Crystal record: CdSr2RhO5 (Immm)

This crystal was built from BaSr2RhO5 (Immm; itself a constructed crystal) by replacing Ba by Cd.

How was it computed?
We optimised the atoms and lattice with plane-wave r2SCAN in VASP, keeping the symmetry. We then ran the hybrid HSE06 (VASP) on the result. For comparison we relaxed it with the machine-learned potential PET-MAD-S 1.6.

Computing times, on virtual CPUs of a shared Intel Xeon server
Method | k-points | One run
r2SCAN (VASP) | 9×9×9 | not given
OFR2 (VASP) | 9×9×9 | not given
HSE06 (VASP) | 8×8×8 | not given
PET-MAD-S 1.6 | n/a | under 1 s on 1 CPU
PBEsol+DMFT (w2dynamics) | 10×10×10 | 7.9 min on 8 CPUs
One run is the wall time to compute the 9-atom cell from scratch, at fixed geometry with those k-points, plus any analysis of its bands, orbitals and charges, which differs between methods. HSE06 (VASP) takes its exact exchange from every second k-point along each axis. DMFT's k-points and times are for primitive cells, which can have fewer atoms, and one run covers its bands and all the iterations of its loop.

HSE06 tends to make a metal's bands too wide and its moments too large, so a GGA is often nearer to measurement. The density of states is a broadened average over interpolated bands, and can be 20% or more from the value at the Fermi level itself. A review of the runs doubts the density of states from HSE06 (VASP), as the k-mesh, or the interpolation on it, may be too coarse.

Where are the atoms?
The crystal is orthorhombic (Immm). Its primitive cell in JSON:
{"lattice_angstrom": [[-3.7111, 0.0, 0.0], [0.0, 5.9241, 0.0], [1.8555, -2.962, -5.8156]], "species": ["O", "O", "O", "O", "O", "Sr", "Sr", "Rh", "Cd"], "fractional": [[0.0, 0.5, 0.0], [0.6214, 0.8683, 0.2427], [0.3786, 0.1317, 0.7573], [0.6214, 0.3744, 0.2427], [0.3786, 0.6256, 0.7573], [0.2148, 0.7148, 0.4295], [0.7852, 0.2852, 0.5705], [0.5, 0.5, 0.0], [0.0, 0.0, 0.0]]}

What does the calculation predict?
Property | Method and value
Formation energy (eV/atom) | r2SCAN gives −1.806
Volume per atom (Å³) | r2SCAN gives 14.21, PET-MAD-S 1.6 gives 14.22
Density of states at E_F (states/eV per atom) | r2SCAN gives 0.28, HSE06 gives 0.09

It has no band gap in r2SCAN, and the states at the Fermi level are mainly Rh d and O p. It has none in HSE06 either. Dynamical mean-field theory (PBEsol+DMFT in w2dynamics; U = 4.5 eV and J = 0.67 eV on Rh d; a static U of 8 eV on O p) describes the paramagnet at 600 K. Such results depend on U and J, and some true Mott insulators stay metals. The paramagnet is a Fermi liquid. It has a mass enhancement of 1.3 and no large unscreened d moment.

What is known of its stability?
At 0 K, PET-MAD-S 1.6 finds it unstable, with imaginary vibration at the zone centre (down to 131i cm⁻¹).